Relaxed surfaces of Er2Zr3Sn4 (P21/c)

Miller indices refer to the conventional cell with roughly a = 7.9 Å, b = 7.8 Å, c = 7.7 Å, beta = 110.7°. A slab's termination, or an adsorbate's site, needn't be the most stable one. Unless it was free, the lattice is the bulk crystal's, which may come from another functional.

A (100) slab with Sn8 beyond the crystal's formula (4 Er, 16 Sn and 6 Zr atoms), relaxed in r2SCAN:
26
Lattice="7.6295 0 0 0 7.8334 0 0 0 25.3455" pbc="T T F"
Sn 6.317 4.199 7.943
Sn 2.502 7.551 7.943
Sn 5.02 1.33 8.308
Sn 1.205 2.587 8.308
Sn 0.026 0.08 9.694
Sn 3.841 3.837 9.694
Er 1.209 5.154 10.384
Er 5.023 6.596 10.384
Zr 2.549 1.376 10.802
Zr 6.364 2.541 10.802
Sn 6.58 4.992 12.564
Sn 2.766 6.758 12.564
Zr 0 0 12.673
Zr 3.815 3.917 12.673
Sn 4.864 1.075 12.781
Sn 1.049 2.842 12.781
Zr 1.266 5.292 14.543
Zr 5.081 6.458 14.543
Er 2.606 1.237 14.962
Er 6.421 2.679 14.962
Sn 3.789 3.997 15.651
Sn 7.603 7.753 15.651
Sn 6.425 5.247 17.037
Sn 2.61 6.503 17.037
Sn 5.128 0.282 17.402
Sn 1.313 3.634 17.402

A (100) slab with Er2Sn14 beyond the crystal's formula (10 Er, 30 Sn and 12 Zr atoms), relaxed in r2SCAN:
52
Lattice="7.8334 0 0 0 15.2589 0 0 0 25.3455" pbc="T T F"
Sn 4.211 1.327 7.972
Er 2.454 6.494 8.02
Sn 7.535 12.714 8.045
Sn 7.412 5.132 8.134
Sn 1.425 10.052 8.17
Sn 1.36 2.756 8.268
Sn 4.456 8.746 8.33
Sn 2.563 14.119 8.314
Sn 3.753 3.903 9.642
Sn 3.868 11.377 9.628
Sn 0.144 7.639 9.705
Sn 0.063 15.217 9.7
Er 6.528 2.604 10.331
Er 6.611 10.253 10.399
Er 5.153 14.024 10.389
Er 5.199 6.407 10.477
Zr 2.527 1.278 10.771
Zr 1.305 5.069 10.78
Zr 2.583 8.895 10.848
Zr 1.415 12.678 10.765
Sn 4.99 1.049 12.57
Sn 6.743 4.836 12.586
Sn 5.012 8.706 12.595
Sn 6.792 12.504 12.586
Zr 0 0 12.673
Zr 3.903 3.805 12.675
Zr 0 7.629 12.673
Zr 3.93 11.454 12.671
Sn 1.041 2.755 12.76
Sn 2.822 6.553 12.75
Sn 1.09 10.423 12.76
Sn 2.843 14.21 12.776
Zr 5.251 6.364 14.497
Zr 6.419 2.581 14.58
Zr 6.528 10.19 14.566
Zr 5.307 13.981 14.574
Er 1.222 5.006 14.947
Er 2.635 8.852 14.869
Er 2.68 1.235 14.956
Er 1.306 12.655 15.015
Sn 7.77 0.042 15.645
Sn 7.69 7.62 15.641
Sn 3.965 3.882 15.718
Sn 4.08 11.356 15.703
Sn 5.27 1.14 17.031
Sn 3.377 6.513 17.016
Sn 6.474 12.503 17.077
Sn 6.408 5.207 17.176
Sn 0.422 10.127 17.212
Sn 0.299 2.545 17.3
Er 5.38 8.765 17.326
Sn 3.622 13.932 17.373

A (100) slab with Er4Sn12 beyond the crystal's formula (12 Er, 28 Sn and 12 Zr atoms), relaxed in r2SCAN:
52
Lattice="7.6295 0 0 0 15.6667 0 0 0 25.3455" pbc="T T F"
Er 1.091 2.496 8.034
Er 4.855 9.26 8.007
Sn 6.398 12.03 8.12
Sn 5.127 1.439 8.228
Sn 1.358 10.306 8.17
Sn 2.584 15.391 8.162
Sn 6.464 4.535 8.333
Sn 2.637 7.182 8.302
Sn 7.587 7.885 9.533
Sn 3.772 3.855 9.556
Sn 0.033 0.187 9.732
Sn 3.836 11.585 9.714
Er 1.213 13.024 10.32
Er 5.031 14.411 10.336
Er 1.226 5.208 10.508
Er 5.052 6.519 10.502
Zr 6.43 10.367 10.681
Zr 2.604 1.402 10.768
Zr 2.548 9.123 10.794
Zr 6.353 2.597 10.861
Sn 6.561 12.827 12.545
Sn 2.764 14.61 12.547
Zr 0 0 12.673
Zr 3.846 3.905 12.68
Sn 6.594 4.983 12.665
Sn 2.758 6.737 12.658
Zr 0 7.833 12.673
Sn 4.871 8.93 12.688
Sn 1.035 10.684 12.68
Zr 3.784 11.762 12.665
Sn 4.866 1.056 12.799
Sn 1.068 2.84 12.801
Zr 1.276 13.07 14.485
Zr 5.082 6.544 14.552
Zr 5.025 14.265 14.577
Zr 1.2 5.3 14.665
Er 2.578 9.148 14.843
Er 6.403 10.458 14.838
Er 2.599 1.256 15.01
Er 6.417 2.643 15.026
Sn 3.794 4.082 15.631
Sn 7.597 15.48 15.614
Sn 0.043 7.781 15.813
Sn 3.858 11.812 15.789
Sn 4.992 8.485 17.044
Sn 1.166 11.132 17.012
Sn 2.502 14.227 17.118
Sn 5.045 0.276 17.184
Sn 1.231 3.637 17.225
Sn 6.271 5.361 17.176
Er 2.774 6.407 17.339
Er 6.539 13.171 17.312

A (100) slab with Er6Sn8Zr beyond the crystal's formula (12 Er, 20 Sn and 10 Zr atoms), relaxed in r2SCAN:
42
Lattice="7.6295 0 0 0 7.8334 0 0 0 30.2296" pbc="T T F"
Er 7.6 0.039 7.53
Er 3.786 3.878 7.53
Sn 6.627 4.878 7.668
Sn 2.812 6.872 7.668
Sn 4.765 1.047 7.835
Sn 0.951 2.87 7.835
Zr 1.256 5.307 9.576
Zr 5.071 6.443 9.576
Er 2.479 1.371 10.117
Er 6.294 2.546 10.117
Sn 3.832 4.208 10.857
Sn 0.017 7.542 10.857
Sn 4.841 0.252 12.052
Sn 1.026 3.665 12.052
Er 6.161 5.255 12.824
Er 2.346 6.495 12.824
Zr 7.423 1.371 13.294
Zr 3.608 2.546 13.294
Sn 3.85 4.986 14.994
Sn 0.035 6.764 14.994
Zr 4.873 0 15.115
Zr 1.059 3.917 15.115
Sn 2.083 1.07 15.235
Sn 5.897 2.847 15.235
Zr 6.139 5.288 16.936
Zr 2.324 6.462 16.936
Er 7.401 1.338 17.406
Er 3.586 2.578 17.406
Sn 1.091 4.169 18.178
Sn 4.906 7.581 18.178
Sn 2.101 0.291 19.373
Sn 5.915 3.625 19.373
Er 3.453 5.288 20.113
Er 7.268 6.462 20.113
Zr 4.676 1.391 20.653
Zr 0.861 2.526 20.653
Sn 1.167 4.964 22.395
Sn 4.982 6.786 22.395
Sn 6.935 0.961 22.562
Sn 3.12 2.955 22.562
Er 5.961 3.955 22.7
Er 2.147 7.795 22.7

A (100) slab with Er4Sn4 beyond the crystal's formula (20 Er, 36 Sn and 24 Zr atoms), relaxed in r2SCAN:
80
Lattice="7.6295 0 0 0 15.6667 0 0 0 32.6892" pbc="T T F"
Er 5.01 9.287 8.124
Er 1.195 10.295 8.124
Sn 2.653 7.452 8.311
Sn 6.469 12.128 8.311
Sn 7.575 7.848 9.539
Sn 3.76 11.733 9.536
Sn 0.117 0.241 9.614
Sn 3.93 3.673 9.619
Er 1.38 5.168 10.471
Er 4.972 6.512 10.456
Er 1.158 13.069 10.459
Er 5.197 14.412 10.472
Zr 2.476 1.452 10.806
Zr 6.297 2.465 10.803
Zr 2.61 9.228 10.764
Zr 6.423 10.355 10.764
Sn 6.589 4.934 12.504
Sn 2.774 14.646 12.509
Sn 2.772 6.806 12.62
Sn 6.584 12.778 12.622
Zr 3.768 3.921 12.689
Zr 7.616 7.812 12.679
Zr 3.801 11.769 12.672
Zr 7.583 15.66 12.683
Sn 4.811 1.089 12.803
Sn 0.998 2.828 12.81
Sn 4.852 8.944 12.771
Sn 1.035 10.638 12.766
Zr 1.218 5.279 14.484
Zr 5.13 6.467 14.452
Zr 1.314 13.1 14.455
Zr 5.04 14.32 14.486
Er 2.515 1.346 14.997
Er 6.328 2.569 14.989
Er 2.537 9.205 14.977
Er 6.353 10.383 14.987
Sn 3.825 4.197 15.73
Sn 3.862 12.019 15.735
Sn 0.016 15.376 15.716
Sn 0.045 7.575 15.752
Sn 4.829 8.091 16.937
Sn 4.857 0.29 16.973
Sn 1.011 3.648 16.955
Sn 1.048 11.47 16.959
Er 6.149 5.283 17.702
Er 2.336 6.462 17.713
Er 6.175 13.098 17.701
Er 2.359 14.321 17.692
Zr 7.463 1.347 18.203
Zr 3.56 2.567 18.234
Zr 7.373 9.199 18.237
Zr 3.656 10.388 18.205
Sn 3.839 5.029 19.923
Sn 0.021 6.722 19.919
Sn 3.876 12.839 19.879
Sn 0.062 14.578 19.886
Zr 4.92 0.006 20.006
Zr 1.073 3.897 20.017
Zr 4.887 7.854 20.01
Zr 1.105 11.745 20
Sn 5.919 2.889 20.068
Sn 2.102 8.86 20.069
Sn 2.099 1.021 20.18
Sn 5.914 10.733 20.185
Zr 6.08 5.312 21.925
Zr 2.263 6.439 21.925
Zr 6.206 13.202 21.887
Zr 2.397 14.214 21.884
Er 7.306 1.254 22.217
Er 3.716 2.597 22.231
Er 7.531 9.154 22.233
Er 3.493 10.498 22.218
Sn 0.943 11.994 23.07
Sn 4.757 15.425 23.075
Sn 1.114 3.934 23.153
Sn 4.928 7.819 23.15
Sn 6.034 3.538 24.379
Sn 2.221 8.215 24.379
Er 3.679 5.372 24.565
Er 7.493 6.38 24.565

A (100) slab with Er4Sn6 beyond the crystal's formula (20 Er, 38 Sn and 24 Zr atoms), relaxed in r2SCAN:
82
Lattice="10.9348 0 0 0.2883 10.931 0 0 0 32.6892" pbc="T T F"
Er 2.638 0.875 8.056
Er 4.844 8.288 8.091
Sn 1.884 8.782 8.306
Sn 2.478 3.952 8.395
Sn 7.786 9.191 8.368
Sn 5.389 0.004 9.54
Sn 0.165 0.062 9.613
Sn 10.971 5.224 9.559
Sn 5.774 5.556 9.599
Er 10.202 8.154 10.329
Er 8.276 0.813 10.482
Er 4.562 2.778 10.532
Er 2.899 6.398 10.455
Zr 1.003 2.626 10.731
Zr 8.359 4.689 10.755
Zr 6.456 8.177 10.828
Zr 3.135 10.046 10.817
Sn 6.844 2.757 12.513
Sn 2.799 4.199 12.612
Zr 11.055 5.491 12.647
Sn 1.45 8.213 12.559
Sn 8.439 9.645 12.612
Zr 5.475 0.03 12.696
Sn 9.786 2.763 12.705
Zr 5.586 5.468 12.69
Zr 11.197 10.926 12.663
Sn 2.729 1.225 12.796
Sn 8.345 6.711 12.772
Sn 4.427 8.226 12.836
Zr 8.189 0.908 14.464
Zr 4.695 2.757 14.45
Zr 2.843 6.345 14.488
Zr 10.268 8.244 14.485
Er 0.921 2.716 14.964
Er 8.344 4.587 14.967
Er 6.552 8.169 14.999
Er 3.016 10.075 14.996
Sn 5.694 0.174 15.735
Sn 5.433 5.244 15.737
Sn 0.346 5.627 15.738
Sn 11.047 10.725 15.726
Sn 3.343 1.813 16.951
Sn 9.19 2.196 16.952
Sn 8.93 7.266 16.955
Sn 3.865 7.646 16.963
Er 6.279 2.852 17.723
Er 2.768 4.724 17.725
Er 0.96 8.296 17.693
Er 8.36 10.201 17.69
Zr 0.846 1.095 18.201
Zr 9.928 4.683 18.239
Zr 6.434 6.532 18.225
Zr 4.644 10.127 18.204
Sn 6.278 0.729 19.917
Sn 0.96 6.215 19.893
Sn 10.485 10.145 19.853
Zr 3.569 1.948 20.042
Zr 9.037 1.972 19.999
Sn 4.837 4.676 19.984
Zr 3.714 7.445 20.026
Zr 9.148 7.41 19.993
Sn 0.889 3.241 20.077
Sn 6.473 8.726 20.077
Sn 2.527 10.158 20.13
Sn 7.78 4.683 20.176
Zr 6.264 2.751 21.934
Zr 0.842 8.325 21.872
Zr 8.456 10.194 21.861
Zr 2.686 4.814 21.958
Er 0.79 1.041 22.234
Er 10.061 4.662 22.157
Er 6.348 6.626 22.207
Er 4.71 10.217 22.361
Sn 8.85 1.884 23.09
Sn 3.652 2.215 23.13
Sn 3.524 7.378 23.077
Sn 9.235 7.436 23.149
Sn 1.211 3.488 24.295
Sn 7.126 9.18 24.321
Sn 2.093 9.589 24.384
Er 1.051 6.565 24.633
Er 10.068 10.083 24.598

A (100) slab with Er4Sn4 beyond the crystal's formula (8 Er, 12 Sn and 6 Zr atoms), relaxed in r2SCAN:
26
Lattice="7.6295 0 0 0 7.8334 0 0 0 25.3455" pbc="T T F"
Er 4.992 1.397 8.116
Er 1.177 2.519 8.116
Sn 6.387 4.311 8.263
Sn 2.572 7.439 8.263
Sn 7.584 0.131 9.576
Sn 3.77 3.786 9.576
Er 1.223 5.254 10.457
Er 5.038 6.496 10.457
Zr 2.601 1.354 10.78
Zr 6.416 2.563 10.78
Sn 6.573 4.98 12.615
Sn 2.759 6.77 12.615
Zr 0 0 12.673
Sn 4.871 1.063 12.731
Sn 1.056 2.853 12.731
Zr 3.815 3.917 12.673
Zr 1.214 5.271 14.566
Zr 5.029 6.479 14.566
Er 2.592 1.337 14.889
Er 6.407 2.58 14.889
Sn 3.86 4.048 15.769
Sn 0.045 7.703 15.769
Sn 5.058 0.394 17.083
Sn 1.243 3.522 17.083
Er 6.453 5.314 17.23
Er 2.638 6.436 17.23

A (100) slab with Er2Sn4 beyond the crystal's formula (18 Er, 36 Sn and 24 Zr atoms), relaxed in r2SCAN:
78
Lattice="10.9348 0 0 0.2883 10.931 0 0 0 32.6892" pbc="T T F"
Er 4.881 8.273 8.046
Sn 7.809 9.141 8.386
Sn 1.836 8.569 8.45
Sn 0.27 0.082 9.553
Sn 5.688 5.525 9.561
Sn 5.727 10.822 9.621
Sn 11.003 5.236 9.655
Er 8.341 0.781 10.439
Er 10.212 8.185 10.371
Er 4.567 2.709 10.48
Er 2.904 6.414 10.516
Zr 0.881 2.665 10.773
Zr 8.33 4.758 10.758
Zr 3.131 10.042 10.751
Zr 6.5 8.119 10.866
Sn 6.833 2.743 12.469
Sn 2.804 4.17 12.569
Sn 1.467 8.227 12.578
Sn 8.449 9.655 12.625
Zr 5.466 0.015 12.698
Zr 10.907 0.007 12.663
Sn 2.729 1.216 12.747
Sn 9.752 2.768 12.737
Zr 5.584 5.453 12.695
Zr 11.047 5.492 12.684
Sn 8.347 6.711 12.818
Sn 4.424 8.228 12.829
Zr 4.701 2.741 14.428
Zr 8.178 0.922 14.477
Zr 2.854 6.324 14.474
Zr 10.286 8.236 14.502
Er 0.93 2.704 14.957
Er 8.345 4.583 14.992
Er 6.531 8.167 15.004
Er 3.014 10.078 14.981
Sn 5.694 0.167 15.735
Sn 5.427 5.237 15.725
Sn 11.048 10.732 15.731
Sn 0.361 5.618 15.758
Sn 3.327 1.822 16.931
Sn 9.196 2.203 16.964
Sn 8.93 7.273 16.954
Sn 3.864 7.638 16.958
Er 6.278 2.857 17.697
Er 2.758 4.736 17.732
Er 0.963 8.292 17.708
Er 8.38 10.204 17.685
Zr 0.834 1.116 18.215
Zr 6.445 6.518 18.212
Zr 4.625 10.135 18.188
Zr 9.922 4.699 18.261
Sn 6.277 0.729 19.871
Sn 0.96 6.224 19.942
Sn 10.488 10.143 19.861
Zr 3.576 1.948 20.005
Zr 9.04 1.986 19.994
Sn 4.872 4.672 19.952
Zr 3.717 7.433 20.026
Zr 9.158 7.425 19.991
Sn 0.884 3.269 20.12
Sn 6.463 8.716 20.064
Sn 2.51 10.144 20.111
Sn 7.79 4.696 20.22
Zr 8.412 10.252 21.823
Zr 6.293 2.682 21.931
Zr 2.807 4.775 21.916
Zr 0.846 8.329 21.938
Er 0.785 1.026 22.173
Er 10.057 4.731 22.209
Er 6.282 6.658 22.25
Er 4.7 10.186 22.319
Sn 3.62 2.204 23.034
Sn 8.935 1.915 23.128
Sn 3.418 7.357 23.136
Sn 9.185 7.549 23.068
Sn 2.141 9.802 24.239
Sn 7.102 9.23 24.303
Er 10.03 10.098 24.643

A (100) slab (8 Er, 16 Sn and 12 Zr atoms), relaxed in r2SCAN:
36
Lattice="7.6295 0 0 0 7.8334 0 0 0 28.7544" pbc="T T F"
Sn 0.174 0.126 7.67
Sn 3.988 3.791 7.67
Er 1.335 5.124 8.492
Er 5.15 6.626 8.492
Zr 2.514 1.485 8.819
Zr 6.329 2.431 8.819
Sn 6.609 4.936 10.559
Sn 2.794 6.814 10.559
Zr 3.796 3.919 10.744
Zr 7.61 7.831 10.744
Sn 4.83 1.09 10.827
Sn 1.016 2.826 10.827
Zr 1.294 5.281 12.493
Zr 5.109 6.469 12.493
Er 2.536 1.361 13.017
Er 6.351 2.556 13.017
Sn 3.859 4.19 13.775
Sn 0.045 7.56 13.775
Sn 4.829 0.274 14.98
Sn 1.014 3.643 14.98
Er 6.152 5.277 15.738
Er 2.338 6.473 15.738
Zr 7.394 1.365 16.262
Zr 3.579 2.552 16.262
Sn 3.858 5.007 17.927
Sn 0.043 6.743 17.927
Zr 4.893 0.003 18.01
Zr 1.078 3.914 18.01
Sn 2.079 1.019 18.196
Sn 5.894 2.897 18.196
Zr 6.174 5.402 19.935
Zr 2.359 6.348 19.935
Er 7.353 1.207 20.263
Er 3.539 2.709 20.263
Sn 0.885 4.042 21.085
Sn 4.7 7.708 21.085

A (100) slab with Sn2 beyond the crystal's formula (16 Er, 34 Sn and 24 Zr atoms), relaxed in r2SCAN:
74
Lattice="7.8334 0 0 0 15.2589 0 0 0 31.1801" pbc="T T F"
Sn 4.537 1.137 7.86
Sn 3.791 3.732 8.827
Sn 0.119 7.47 8.887
Sn 3.757 11.257 8.88
Sn 0.074 15.094 8.899
Er 5.171 6.32 9.722
Er 6.615 10.123 9.708
Er 5.068 13.931 9.688
Er 6.683 2.525 9.751
Zr 2.43 1.242 9.978
Zr 1.481 5.122 10.033
Zr 2.423 8.934 10.042
Zr 1.448 12.736 10.024
Sn 4.925 1.02 11.793
Sn 6.834 4.859 11.803
Sn 4.933 8.661 11.777
Sn 6.79 12.473 11.773
Zr 7.819 0.018 11.946
Zr 3.938 3.844 11.934
Zr 3.91 11.468 11.946
Sn 1.121 2.795 12.029
Sn 2.834 6.617 12.035
Zr 0.004 7.665 11.962
Sn 1.08 10.441 12.047
Sn 2.809 14.241 12.044
Zr 6.472 2.526 13.69
Zr 5.282 6.359 13.718
Zr 6.461 10.15 13.709
Zr 5.275 13.989 13.709
Er 2.565 1.285 14.233
Er 1.369 5.093 14.223
Er 2.565 8.914 14.23
Er 1.356 12.733 14.239
Sn 4.202 3.781 14.98
Sn 7.57 7.59 14.991
Sn 4.188 11.412 14.982
Sn 7.559 15.222 14.996
Sn 0.275 2.793 16.184
Sn 3.645 6.603 16.199
Sn 0.263 10.425 16.189
Sn 3.631 14.234 16.2
Er 5.268 1.471 16.947
Er 6.478 5.282 16.941
Er 5.268 9.101 16.95
Er 6.464 12.922 16.957
Zr 1.361 0.23 17.491
Zr 2.559 4.026 17.471
Zr 1.372 7.865 17.471
Zr 2.551 11.656 17.462
Sn 5.024 3.774 19.136
Sn 6.754 7.573 19.133
Sn 4.999 11.398 19.145
Zr 0.014 2.738 19.234
Zr 3.923 6.546 19.234
Zr 7.829 10.35 19.218
Zr 3.895 14.171 19.246
Sn 6.713 15.22 19.151
Sn 2.909 1.736 19.387
Sn 1.043 5.542 19.407
Sn 2.901 9.354 19.403
Sn 0.999 13.156 19.377
Zr 5.41 9.081 21.138
Zr 6.352 12.893 21.147
Zr 5.404 1.514 21.202
Zr 6.386 5.279 21.156
Er 1.15 0.231 21.429
Er 2.765 4.084 21.492
Er 1.218 7.892 21.473
Er 2.662 11.695 21.458
Sn 7.759 2.921 22.281
Sn 4.077 6.758 22.3
Sn 7.714 10.545 22.294
Sn 4.042 14.283 22.353
Sn 3.296 1.619 23.32

A (100) slab with Er6Sn6 beyond the crystal's formula (22 Er, 38 Sn and 24 Zr atoms), relaxed in r2SCAN:
84
Lattice="10.9348 0 0 0.2883 10.931 0 0 0 32.6892" pbc="T T F"
Er 2.619 0.872 8.063
Er 4.805 8.328 8.129
Er 8.197 6.49 8.172
Sn 1.834 8.776 8.279
Sn 7.887 9.409 8.306
Sn 2.405 3.934 8.368
Sn 5.382 0.035 9.523
Sn 10.885 5.241 9.502
Sn 5.735 5.523 9.537
Sn 0.16 0.061 9.622
Er 2.846 6.372 10.421
Er 8.278 0.854 10.481
Er 4.537 2.775 10.532
Er 10.236 8.171 10.459
Zr 0.965 2.633 10.727
Zr 6.55 8.156 10.779
Zr 3.154 10.01 10.789
Zr 8.34 4.713 10.874
Sn 6.822 2.75 12.531
Sn 2.777 4.199 12.597
Sn 1.485 8.221 12.59
Sn 8.435 9.672 12.616
Zr 5.471 0.022 12.676
Zr 10.911 0.005 12.665
Sn 9.78 2.764 12.731
Zr 5.576 5.463 12.659
Zr 11.046 5.503 12.656
Sn 2.721 1.215 12.771
Sn 8.333 6.738 12.838
Sn 4.464 8.214 12.792
Zr 4.669 2.77 14.445
Zr 8.175 0.917 14.482
Zr 2.851 6.34 14.478
Zr 10.278 8.256 14.496
Er 0.929 2.722 14.966
Er 8.343 4.578 14.983
Er 6.532 8.183 15.017
Er 3.018 10.061 14.972
Sn 5.679 0.181 15.728
Sn 5.432 5.247 15.724
Sn 0.348 5.636 15.739
Sn 11.05 10.737 15.73
Sn 3.34 1.804 16.95
Sn 9.192 2.192 16.965
Sn 8.945 7.259 16.962
Sn 3.862 7.633 16.959
Er 6.28 2.862 17.706
Er 2.759 4.717 17.724
Er 0.959 8.31 17.717
Er 8.38 10.188 17.673
Zr 0.838 1.1 18.211
Zr 9.955 4.669 18.244
Zr 6.449 6.523 18.207
Zr 4.633 10.115 18.194
Sn 6.29 0.702 19.851
Sn 0.967 6.224 19.918
Sn 10.448 10.157 19.898
Zr 3.577 1.937 20.033
Zr 9.048 1.977 20.03
Sn 4.843 4.676 19.959
Zr 3.712 7.435 20.024
Zr 9.153 7.418 20.013
Sn 0.911 3.241 20.092
Sn 6.477 8.699 20.074
Sn 2.492 10.15 20.099
Sn 7.801 4.689 20.158
Zr 6.283 2.727 21.816
Zr 0.823 8.361 21.901
Zr 8.362 10.215 21.91
Zr 2.723 4.807 21.962
Er 10.086 4.665 22.157
Er 6.345 6.586 22.208
Er 4.675 10.2 22.23
Er 0.843 1.067 22.268
Sn 3.529 7.378 23.067
Sn 8.889 1.916 23.152
Sn 3.739 2.199 23.187
Sn 9.242 7.404 23.167
Sn 1.283 3.506 24.321
Sn 7.025 8.962 24.383
Sn 2.143 9.595 24.41
Er 6.427 0.95 24.517
Er 1.07 6.568 24.627
Er 10.106 10.043 24.56

A (100) slab with Sn4Zr5 beyond the crystal's formula (14 Er, 32 Sn and 26 Zr atoms), relaxed in r2SCAN:
72
Lattice="7.8334 0 0 0 15.2589 0 0 0 28.7544" pbc="T T F"
Sn 3.788 3.687 7.667
Sn 0.078 7.581 7.684
Sn 3.984 11.203 7.722
Sn 0.182 15.054 7.678
Er 6.635 2.463 8.483
Er 5.104 6.353 8.487
Er 5.194 13.915 8.494
Zr 2.445 1.325 8.806
Zr 1.462 5.172 8.781
Zr 2.424 8.969 8.838
Zr 6.662 10.054 8.751
Zr 1.487 12.599 8.77
Sn 6.806 4.854 10.522
Sn 4.935 1.024 10.557
Sn 4.916 8.649 10.612
Sn 6.838 12.454 10.571
Zr 7.831 0.022 10.737
Zr 3.915 3.842 10.735
Sn 1.086 2.816 10.805
Sn 2.808 6.619 10.82
Zr 7.817 7.676 10.752
Zr 3.929 11.46 10.76
Sn 2.817 14.223 10.762
Sn 1.105 10.431 10.884
Zr 6.476 2.546 12.486
Zr 5.278 6.318 12.493
Zr 6.472 10.156 12.518
Zr 5.277 13.955 12.469
Er 2.545 1.264 12.989
Er 1.344 5.097 13.006
Er 2.562 8.906 13.037
Er 1.373 12.75 13.021
Sn 4.174 3.755 13.774
Sn 7.549 7.58 13.772
Sn 4.19 11.417 13.782
Sn 7.544 15.226 13.77
Sn 0.289 2.789 14.984
Sn 3.644 6.598 14.973
Sn 0.285 10.435 14.982
Sn 3.659 14.26 14.981
Er 6.46 5.265 15.733
Er 5.271 9.109 15.717
Er 6.489 12.918 15.748
Er 5.288 1.492 15.765
Zr 1.362 7.859 16.236
Zr 1.357 0.21 16.269
Zr 2.556 4.06 16.285
Zr 2.555 11.697 16.261
Sn 6.729 7.584 17.87
Sn 5.025 11.396 17.934
Sn 6.748 15.199 17.95
Zr 0.002 2.734 18.017
Sn 5.017 3.792 17.992
Zr 3.904 6.555 17.994
Zr 0.017 10.339 18.003
Zr 3.918 14.173 18.02
Sn 2.917 9.366 18.142
Sn 2.899 1.732 18.198
Sn 0.996 5.561 18.183
Sn 1.027 13.16 18.232
Zr 5.389 1.431 19.948
Zr 5.409 9.046 19.916
Zr 6.346 5.416 19.985
Zr 1.171 7.961 20.004
Zr 6.372 12.843 19.974
Er 1.199 0.293 20.271
Er 2.639 4.1 20.26
Er 2.729 11.662 20.267
Sn 3.849 6.812 21.032
Sn 7.651 2.961 21.076
Sn 7.755 10.434 21.07
Sn 4.045 14.328 21.087
